Relaxed crystal structures

Ca2CoRu3Ge4 (P-4m2), relaxed in r2SCAN:
{"group": "P-4m2", "cell": {"a": 4.161, "c": 10.157}, "sites": [["Ca", "2g", 0, 0.5, 0.2486], ["Co", "1a", 0, 0, 0], ["Ru", "1b", 0.5, 0.5, 0], ["Ru", "1c", 0.5, 0.5, 0.5], ["Ru", "1d", 0, 0, 0.5], ["Ge", "2g", 0, 0.5, 0.6214], ["Ge", "2g", 0, 0.5, 0.8839]]}

YCoGa3Ge (I4/mmm), relaxed in r2SCAN:
{"group": "I4/mmm", "cell": {"a": 4.086, "c": 24.302}, "sites": [["Y", "4e", 0, 0, 0.1504], ["Co", "2a", 0, 0, 0], ["Co", "2b", 0, 0, 0.5], ["Ga", "8g", 0, 0.5, 0.0572], ["Ga", "4d", 0, 0.5, 0.25], ["Ge", "4e", 0, 0, 0.3459]]}

Mg2Co5GeB2 (P4/mbm), relaxed in r2SCAN:
{"group": "P4/mbm", "cell": {"a": 8.682, "c": 2.797}, "sites": [["Mg", "4g", 0.1753, 0.6753, 0], ["Co", "2c", 0, 0.5, 0.5], ["Co", "8j", 0.0699, 0.2179, 0.5], ["Ge", "2a", 0, 0, 0], ["B", "4g", 0.378, 0.878, 0]]}

Li2Co5GeB2 (P4/mbm), relaxed in r2SCAN:
{"group": "P4/mbm", "cell": {"a": 8.708, "c": 2.679}, "sites": [["Li", "4g", 0.1721, 0.6721, 0], ["Co", "2c", 0, 0.5, 0.5], ["Co", "8j", 0.0718, 0.2169, 0.5], ["Ge", "2a", 0, 0, 0], ["B", "4g", 0.3789, 0.8789, 0]]}
